Relaxed surfaces of Pt6AsTe2Sb (R3m)

Miller indices refer to the conventional cell with roughly a = 3.8 Å, c = 47.1 Å. A slab's termination, or an adsorbate's site, needn't be the most stable one. Unless it was free, the lattice is the bulk crystal's, which may come from another functional.

A (0001) slab (1 As, 6 Pt, 1 Sb and 2 Te atoms), relaxed in r2SCAN+D4 with the first 4 atoms held:
10
Lattice="3.8415 0 0 -1.9207 3.3268 0 0 0 27.1089" pbc="T T F"
Sb 0 0 11.497
Pt 1.921 1.109 12.916
Pt 0 2.218 14.485
As 0 0 15.723
Te 0 0 7.131
Pt 0 2.218 8.441
Pt 1.921 1.109 9.996
Pt 0 2.218 17.155
Pt 1.921 1.109 18.67
Te 0 0 19.97
